Relaxed structures: Ca2Au2Al

The outermost plane of Au on both faces of a (100) film of Ca2Au2Al was replaced by Cu, Ag or Hg. The film has 30 atoms in its cell. They relaxed, at the in-plane lattice that an earlier step gave it.

A (100) film of Ca2Au2Al, about 15 Å thick (on the ordered crystal's own axes), relaxed in PBEsol:
30
Lattice="5.7982 0 0 0 7.8896 0 0 0 25.8243" pbc="T T F"
Ca 1.997 2.006 6.459
Ca 3.802 5.951 6.459
Au 4.835 3.098 6.813
Au 0.963 7.043 6.813
Al 5.071 0.805 7.952
Al 0.727 4.75 7.952
Au 0.836 2.501 9.271
Au 4.962 6.446 9.271
Ca 3.649 3.656 9.452
Ca 2.15 7.601 9.452
Ca 5.051 0.835 11.414
Ca 0.747 4.78 11.414
Au 2.13 1.969 11.666
Au 3.668 5.914 11.666
Al 3.69 3.664 12.912
Al 2.108 7.608 12.912
Au 3.668 1.413 14.159
Au 2.13 5.358 14.159
Ca 0.747 2.548 14.41
Ca 5.051 6.492 14.41
Ca 3.649 3.671 16.372
Ca 2.15 7.616 16.372
Au 4.962 0.881 16.553
Au 0.836 4.826 16.553
Al 0.727 2.577 17.873
Al 5.071 6.522 17.873
Au 0.963 0.284 19.011
Au 4.835 4.229 19.011
Ca 3.802 1.376 19.365
Ca 1.997 5.321 19.365

A (100) film of Ca2Au2Al, about 15 Å thick (on the ordered crystal's own axes), relaxed in r2SCAN:
30
Lattice="5.7982 0 0 0 7.8896 0 0 0 25.8243" pbc="T T F"
Ca 1.985 2.013 6.339
Ca 3.813 5.958 6.339
Au 4.824 3.094 6.715
Au 0.975 7.039 6.715
Al 5.078 0.806 7.877
Al 0.72 4.75 7.877
Au 0.833 2.51 9.204
Au 4.965 6.455 9.204
Ca 3.649 3.658 9.389
Ca 2.149 7.603 9.389
Ca 5.047 0.833 11.388
Ca 0.751 4.778 11.388
Au 2.114 1.958 11.641
Au 3.684 5.903 11.641
Al 3.662 3.664 12.912
Al 2.137 7.608 12.912
Au 3.684 1.424 14.183
Au 2.114 5.369 14.183
Ca 0.751 2.549 14.436
Ca 5.047 6.494 14.436
Ca 3.649 3.669 16.435
Ca 2.149 7.614 16.435
Au 4.965 0.873 16.62
Au 0.833 4.817 16.62
Al 0.72 2.577 17.947
Al 5.078 6.521 17.947
Au 0.975 0.288 19.109
Au 4.824 4.233 19.109
Ca 3.813 1.369 19.486
Ca 1.985 5.314 19.486

A (100) film of Ca2Au2Al, about 15 Å thick (on the ordered crystal's own axes), with Cu for the outermost Au, relaxed in PBEsol:
30
Lattice="5.7982 0 0 0 7.8896 0 0 0 25.9056" pbc="T T F"
Ca 2.072 1.949 6.613
Ca 3.727 5.893 6.613
Cu 4.996 3.09 7.078
Cu 0.802 7.035 7.078
Al 5.01 0.826 7.984
Al 0.788 4.771 7.984
Au 0.787 2.515 9.303
Au 5.012 6.459 9.303
Ca 3.642 3.662 9.526
Ca 2.156 7.607 9.526
Ca 5.046 0.838 11.459
Ca 0.752 4.783 11.459
Au 2.12 1.981 11.698
Au 3.678 5.925 11.698
Al 3.692 3.664 12.953
Al 2.106 7.608 12.953
Au 3.678 1.402 14.207
Au 2.12 5.347 14.207
Ca 0.752 2.544 14.447
Ca 5.046 6.489 14.447
Ca 3.642 3.665 16.379
Ca 2.156 7.61 16.379
Au 5.012 0.868 16.603
Au 0.787 4.813 16.603
Al 0.788 2.556 17.921
Al 5.01 6.501 17.921
Cu 0.802 0.293 18.828
Cu 4.996 4.237 18.828
Ca 3.727 1.434 19.293
Ca 2.072 5.379 19.293

A (100) film of Ca2Au2Al, about 15 Å thick (on the ordered crystal's own axes), with Cu for the outermost Au, relaxed in r2SCAN:
30
Lattice="5.7982 0 0 0 7.8896 0 0 0 25.9056" pbc="T T F"
Ca 2.069 1.95 6.499
Ca 3.729 5.895 6.499
Cu 4.992 3.087 7
Cu 0.806 7.032 7
Al 5.011 0.825 7.907
Al 0.787 4.77 7.907
Au 0.78 2.52 9.239
Au 5.018 6.465 9.239
Ca 3.639 3.666 9.469
Ca 2.159 7.611 9.469
Ca 5.042 0.837 11.433
Ca 0.756 4.782 11.433
Au 2.11 1.972 11.675
Au 3.689 5.917 11.675
Al 3.669 3.664 12.953
Al 2.129 7.608 12.953
Au 3.689 1.41 14.23
Au 2.11 5.355 14.23
Ca 0.756 2.545 14.473
Ca 5.042 6.49 14.473
Ca 3.639 3.661 16.437
Ca 2.159 7.606 16.437
Au 5.018 0.862 16.667
Au 0.78 4.807 16.667
Al 0.787 2.557 17.999
Al 5.011 6.502 17.999
Cu 0.806 0.295 18.906
Cu 4.992 4.24 18.906
Ca 3.729 1.432 19.407
Ca 2.069 5.377 19.407

A (100) film of Ca2Au2Al, about 15 Å thick (on the ordered crystal's own axes), with Ag for the outermost Au, relaxed in PBEsol:
30
Lattice="5.7982 0 0 0 7.8896 0 0 0 25.9056" pbc="T T F"
Ca 2.046 2.019 6.535
Ca 3.752 5.964 6.535
Ag 4.937 3.123 6.803
Ag 0.861 7.068 6.803
Al 4.992 0.829 8.034
Al 0.807 4.774 8.034
Au 0.809 2.496 9.294
Au 4.989 6.44 9.294
Ca 3.653 3.663 9.511
Ca 2.145 7.608 9.511
Ca 5.043 0.836 11.458
Ca 0.756 4.781 11.458
Au 2.122 1.976 11.7
Au 3.676 5.921 11.7
Al 3.687 3.664 12.953
Al 2.111 7.608 12.953
Au 3.676 1.406 14.206
Au 2.122 5.351 14.206
Ca 0.756 2.546 14.448
Ca 5.043 6.491 14.448
Ca 3.653 3.664 16.394
Ca 2.145 7.609 16.394
Au 4.989 0.887 16.612
Au 0.809 4.832 16.612
Al 0.807 2.553 17.871
Al 4.992 6.498 17.871
Ag 0.861 0.26 19.103
Ag 4.937 4.204 19.103
Ca 3.752 1.363 19.371
Ca 2.046 5.308 19.371

A (100) film of Ca2Au2Al, about 15 Å thick (on the ordered crystal's own axes), with Ag for the outermost Au, relaxed in r2SCAN:
30
Lattice="5.7982 0 0 0 7.8896 0 0 0 25.9056" pbc="T T F"
Ca 2.035 2.029 6.411
Ca 3.763 5.974 6.411
Ag 4.925 3.124 6.7
Ag 0.873 7.069 6.7
Al 4.992 0.83 7.963
Al 0.806 4.775 7.963
Au 0.802 2.501 9.224
Au 4.996 6.446 9.224
Ca 3.651 3.667 9.449
Ca 2.147 7.612 9.449
Ca 5.037 0.836 11.431
Ca 0.761 4.78 11.431
Au 2.105 1.966 11.676
Au 3.693 5.911 11.676
Al 3.659 3.664 12.953
Al 2.14 7.608 12.953
Au 3.693 1.416 14.23
Au 2.105 5.361 14.23
Ca 0.761 2.547 14.475
Ca 5.037 6.492 14.475
Ca 3.651 3.66 16.457
Ca 2.147 7.605 16.457
Au 4.996 0.881 16.682
Au 0.802 4.826 16.682
Al 0.806 2.553 17.942
Al 4.992 6.497 17.942
Ag 0.873 0.258 19.205
Ag 4.925 4.203 19.205
Ca 3.763 1.353 19.495
Ca 2.035 5.298 19.495

A (100) film of Ca2Au2Al, about 15 Å thick (on the ordered crystal's own axes), with Hg for the outermost Au, relaxed in PBEsol:
30
Lattice="5.7982 0 0 0 7.8896 0 0 0 25.9056" pbc="T T F"
Ca 2.026 2.115 6.539
Ca 3.772 6.06 6.539
Hg 4.866 3.227 6.651
Hg 0.932 7.171 6.651
Al 4.898 0.867 8.073
Al 0.9 4.812 8.073
Au 0.774 2.499 9.278
Au 5.024 6.444 9.278
Ca 3.64 3.687 9.528
Ca 2.158 7.632 9.528
Ca 5.042 0.837 11.453
Ca 0.757 4.782 11.453
Au 2.111 1.983 11.688
Au 3.687 5.928 11.688
Al 3.674 3.664 12.953
Al 2.124 7.608 12.953
Au 3.687 1.399 14.218
Au 2.111 5.344 14.218
Ca 0.757 2.545 14.453
Ca 5.042 6.49 14.453
Ca 3.64 3.64 16.377
Ca 2.158 7.585 16.377
Au 5.024 0.883 16.628
Au 0.774 4.828 16.628
Al 0.9 2.516 17.833
Al 4.898 6.46 17.833
Hg 0.932 0.156 19.255
Hg 4.866 4.101 19.255
Ca 3.772 1.268 19.366
Ca 2.026 5.212 19.366

A (100) film of Ca2Au2Al, about 15 Å thick (on the ordered crystal's own axes), with Hg for the outermost Au, relaxed in r2SCAN:
30
Lattice="5.7982 0 0 0 7.8896 0 0 0 25.9056" pbc="T T F"
Ca 1.992 2.134 6.387
Ca 3.807 6.079 6.387
Hg 4.825 3.227 6.506
Hg 0.974 7.171 6.506
Al 4.908 0.871 7.986
Al 0.891 4.816 7.986
Au 0.761 2.513 9.185
Au 5.037 6.457 9.185
Ca 3.639 3.695 9.451
Ca 2.16 7.64 9.451
Ca 5.035 0.84 11.422
Ca 0.763 4.785 11.422
Au 2.093 1.98 11.652
Au 3.705 5.925 11.652
Al 3.643 3.664 12.953
Al 2.155 7.608 12.953
Au 3.705 1.402 14.253
Au 2.093 5.347 14.253
Ca 0.763 2.542 14.484
Ca 5.035 6.487 14.484
Ca 3.639 3.632 16.454
Ca 2.16 7.577 16.454
Au 5.037 0.87 16.721
Au 0.761 4.815 16.721
Al 0.891 2.512 17.92
Al 4.908 6.456 17.92
Hg 0.974 0.156 19.399
Hg 4.825 4.1 19.399
Ca 3.807 1.248 19.518
Ca 1.992 5.193 19.518
